Relaxed point defects in Rb2ZnSiH6 (P63mc)

Each is one defect in a periodic cell, named by the atoms that it adds and removes. Nearby atoms may have rearranged, and its site needn't be the most stable one. Unless it was free, the lattice is the bulk crystal's, which may come from another functional.

One Zn vacancy (H36Rb12Si6Zn5), relaxed in r2SCAN:
59
Lattice="-8.7633 -5.0595 0 8.7633 -5.0595 0 0 0 13.9521" pbc="T T T"
H -4.711 -4.026 0.509
H 4.711 -4.026 0.509
H 0 -2.067 0.509
H -1.746 -9.087 0.578
H 1.746 -9.087 0.578
H -2.9 -7.087 0.578
H 2.9 -7.087 0.578
H -1.154 -4.064 0.578
H 1.154 -4.064 0.578
Rb 0 -10.083 3.049
Rb -2.89 -5.078 3.049
Rb 2.89 -5.078 3.049
H -1.148 -7.409 3.508
H 1.148 -7.409 3.508
H 0 -5.421 3.508
H -4.504 -7.497 3.841
H 4.504 -7.497 3.841
H -5.861 -5.212 3.841
H 5.861 -5.212 3.841
H -1.602 -2.47 3.841
H 1.602 -2.47 3.841
Si 0 -6.746 4.385
Zn -2.921 -1.687 4.368
Zn 2.921 -1.687 4.368
H 0 -8.075 5.334
H -1.151 -6.082 5.334
H 1.151 -6.082 5.334
Rb -2.696 -8.303 5.742
Rb 2.696 -8.303 5.742
Rb 0 -3.632 5.742
Si -2.921 -1.687 6.816
Si 2.921 -1.687 6.816
H -4.521 -6.639 7.561
H 4.521 -6.639 7.561
H -6.596 -5.655 7.561
H 6.596 -5.655 7.561
H -2.353 -2.885 7.561
H 2.353 -2.885 7.561
Rb -3.007 -5.01 9.936
Rb 3.007 -5.01 9.936
Rb 0 -0.099 9.936
H -1.592 -7.665 10.734
H 1.592 -7.665 10.734
H 0 -4.908 10.734
H -4.25 -7.661 10.871
H 4.25 -7.661 10.871
H -5.846 -4.91 10.871
H 5.846 -4.91 10.871
H -1.333 -2.608 10.871
H 1.333 -2.608 10.871
Zn -2.895 -8.417 11.332
Zn 2.895 -8.417 11.332
Zn 0 -3.404 11.332
Rb 0 -6.746 12.796
Rb -2.921 -1.687 12.931
Rb 2.921 -1.687 12.931
Si -2.876 -8.407 13.779
Si 2.876 -8.407 13.779
Si 0 -3.425 13.779
